Relaxed surfaces of WCa5MgO6F6 (P1)

Miller indices refer to the conventional cell with roughly a = 6.3 Å, b = 6.4 Å, c = 6.4 Å, alpha = 98.2°, beta = 98.8°, gamma = 98.4°. A slab's termination, or an adsorbate's site, needn't be the most stable one. Unless it was free, the lattice is the bulk crystal's, which may come from another functional.

A (111) slab (20 Ca, 24 F, 4 Mg, 24 O and 4 W atoms), relaxed in r2SCAN with the first 32 atoms held:
76
Lattice="9.5038 0 0 -4.7358 8.3597 0 0 0 26.679" pbc="T T F"
F 3.643 4.343 11.069
F 4.354 0.997 11.199
F 6.696 2.906 11.208
W 0.069 0.029 11.775
Ca 2.623 2.348 11.775
Ca -0.638 3.316 11.844
Ca 5.607 5.049 11.752
Ca 2.351 6.08 11.842
Mg 6.483 1.056 11.944
Ca -1.362 7.393 11.874
F 1.333 4.116 12.265
F -1.772 5.257 12.444
F 0.942 7.624 12.534
O 1.666 0.347 12.81
O 4.343 6.827 12.796
O 8.503 1.241 12.875
O 5.859 1.644 13.804
O 5.384 4.37 13.908
O 3.169 2.631 13.98
F -1.07 7.14 14.216
F -0.359 3.794 14.346
F 1.984 5.703 14.355
W 4.861 2.826 14.922
Ca -2.09 5.146 14.922
Ca 0.894 7.846 14.899
Ca 2.374 0.518 14.989
Ca 8.165 1.83 15.021
Ca 4.153 6.113 14.991
Mg 1.77 3.853 15.091
F -3.379 6.914 15.412
F 3.019 8.054 15.591
F 0.965 2.061 15.681
O 1.2 4.406 7.661
O -1.618 5.318 7.747
O 0.521 7.175 7.675
F 8.387 1.537 7.915
F 4.335 6.613 8.137
F 1.867 0.102 8.151
W 0.058 5.591 8.533
Ca 0.828 2.254 8.609
Ca 2.562 7.964 8.615
Ca 7.204 3.314 8.733
Ca 4.005 0.405 8.776
F 5.92 1.461 8.786
Ca 3.258 4.725 8.788
Mg -3.042 6.598 8.839
F 3.022 2.494 9.149
F 5.641 4.769 9.349
O -0.411 3.998 9.688
O 1.656 5.996 9.708
O -1.074 6.787 9.771
O -3.71 7.175 10.683
O 0.647 1.555 10.769
O 3.137 8.27 10.824
O 4.331 1.272 15.962
O 6.454 3.087 15.981
O 3.834 4.059 16.039
O 1.231 4.468 16.968
O -1.508 5.31 17.047
O 0.653 7.208 17.052
F 8.487 1.549 17.488
F 4.427 6.682 17.544
F 1.922 0.129 17.616
Mg -2.851 6.508 17.928
Ca 2.58 7.938 17.944
Ca 0.975 2.429 17.956
Ca 4.149 0.536 18.128
Ca 7.186 3.372 18.129
Ca 3.443 4.665 18.159
W 0.176 5.635 18.196
F 3.069 2.521 18.743
F 6.142 1.342 18.775
F 5.73 4.933 18.795
O -0.267 4.023 19.045
O -1.045 6.785 19.038
O 1.776 6.034 19.075

A (100) slab (10 Ca, 12 F, 2 Mg, 12 O and 2 W atoms), relaxed in r2SCAN with the first 14 atoms held:
38
Lattice="6.3782 0 0 0.8694 6.3318 0 0 0 26.7781" pbc="T T F"
Ca 3.602 5.702 11.128
F 2.185 3.964 11.342
Ca 6.523 3.758 12.05
O 5.849 1.516 12.197
Mg 3.791 2.107 12.828
F 4.4 4.013 12.89
F 2.692 0.393 13.077
F 1.799 2.706 13.701
F 6.818 5.128 13.907
Ca 0.535 0.822 14.056
O 4.499 1.604 14.684
Ca 4.79 5.576 14.755
F 2.668 5.593 15.321
Ca 1.376 3.672 15.711
F 2.401 1.491 7.583
F 1.138 4.185 7.728
Ca 1.984 6.201 8
O 5.367 0.496 8.531
Ca 5.625 4.618 8.711
F 3.455 4.687 8.965
Ca 2.13 2.666 9.423
O 6.144 2.818 9.882
O 1.054 0.55 10.16
W 5.562 1.046 10.327
O 3.761 1.607 10.696
O 5.866 5.563 10.786
O 5.462 3.823 16.068
O 0.294 1.487 16.315
W 4.858 2.013 16.516
O 2.971 2.542 16.689
O 4.286 0.228 16.963
Ca 1.993 0.499 17.538
F 1.521 4.674 17.825
Ca 5.71 4.73 18.161
O 4.906 2.619 18.318
Mg 2.995 3.321 18.526
F 3.695 5.07 19
F 1.926 1.962 19.224

A (110) slab (15 Ca, 18 F, 3 Mg, 18 O and 3 W atoms), relaxed in r2SCAN with the first 20 atoms held:
57
Lattice="6.3782 0 0 0.1087 9.6073 0 0 0 28.2742" pbc="T T F"
Ca 1.972 8.794 11.773
Ca 0.506 5.43 12.505
F 1.823 1.225 12.604
O 4.519 5.782 12.683
Ca 6.044 2.184 13.075
O 3.629 3.187 13.052
F 0.555 7.603 13.055
Ca 4.893 7.902 13.73
O 2.128 5.388 14.12
W 3.949 4.703 14.166
F 2.77 8.638 14.208
F 5.08 0.538 14.267
O 5.799 4.172 14.303
Ca 3.051 1.428 14.627
F 0.929 1.805 15.048
O 4.219 6.282 15.287
Mg 2.161 7.141 15.389
O 3.397 3.595 15.646
F 0.169 8.161 15.671
Ca 1.103 3.952 15.853
F 1.326 8.341 7.52
Ca 1.177 0.679 8.499
F 1.066 2.85 8.538
O 5.2 1.031 8.662
Ca 0.313 7.19 8.987
O 4.542 7.943 9.071
Ca 5.643 3.076 9.715
F 5.866 5.362 9.975
W 4.76 9.532 10.041
O 2.838 0.624 10.055
F 3.564 3.894 10.257
O 0.256 9.051 10.27
Ca 3.901 6.258 10.59
F 1.735 6.63 10.77
O 4.947 1.501 11.263
Mg 3.017 2.322 11.324
F 0.825 3.413 11.526
O 4.2 8.424 11.604
Ca 5.964 0.552 16.475
O 3.711 0.969 16.72
F 1.045 5.983 16.704
O 2.967 7.915 17.107
Ca 5.274 6.951 17.224
F 6.211 2.709 17.478
Ca 4.019 3.068 17.792
O 1.247 0.383 17.951
F 1.921 3.901 18.326
F 4.253 5.282 18.313
W 3.247 9.475 18.257
O 5.072 8.999 18.376
Ca 2.277 6.334 18.637
Mg 1.262 2.15 18.892
O 3.156 1.5 19.217
F 0.225 6.845 19.21
O 2.651 8.39 19.671
Ca 0.418 9.012 19.807
F 0.228 1.567 20.33

A (011) slab (15 Ca, 18 F, 3 Mg, 18 O and 3 W atoms), relaxed in r2SCAN with the first 19 atoms held:
57
Lattice="6.3196 0 0 -0.1444 9.6228 0 0 0 28.2943" pbc="T T F"
F 1.438 1.249 12.561
Mg 0.261 5.499 12.623
O 4.443 5.836 12.567
Ca 5.754 2.343 13.01
O 3.525 3.214 13.034
F 0.361 7.456 13.229
Ca 4.603 8.068 13.62
O 1.913 5.322 13.822
F 2.485 8.905 13.937
F 4.848 0.657 14.031
W 3.737 4.818 14.068
O 5.62 4.323 14.259
Ca 2.859 1.524 14.6
O 3.923 6.422 15.124
F 0.684 1.808 15.183
Ca 1.673 7.307 15.204
O 3.203 3.742 15.577
F 5.962 8.598 15.733
Ca 0.881 4.003 15.829
F 1.042 8.851 7.579
O 5.254 1.074 8.587
Mg 0.981 0.651 8.8
Ca 0.159 7.364 8.858
O 4.304 8.022 8.955
F 1.204 2.541 9.152
F 5.626 5.439 9.394
Ca 5.46 3.191 9.569
O 2.718 0.459 9.832
F 3.442 4.188 9.947
W 4.399 9.619 9.931
O -0.008 9.119 10.264
Ca 3.728 6.366 10.468
F 1.459 6.632 10.844
Ca 2.574 2.518 11.045
O 4.765 1.616 11.08
O 3.923 8.506 11.508
F 0.449 3.854 11.578
Ca 1.657 8.813 11.722
Mg 5.837 0.698 16.67
O 3.734 1.054 16.671
F 0.568 6.04 16.69
Ca 4.874 7.138 17.137
O 2.669 8.042 17.104
F 5.94 2.711 17.449
Ca 3.799 3.215 17.655
O 1.163 0.501 17.915
W 3.053 0.015 18.225
F 1.729 4.143 18.207
F 3.992 5.424 18.267
O 4.755 9.16 18.353
Ca 1.991 6.451 18.561
O 3.135 1.637 19.196
F -0.061 6.84 19.223
Ca 1.018 2.334 19.253
O 2.361 8.526 19.636
Ca 0.093 8.944 19.822
F 0.142 1.229 20.844
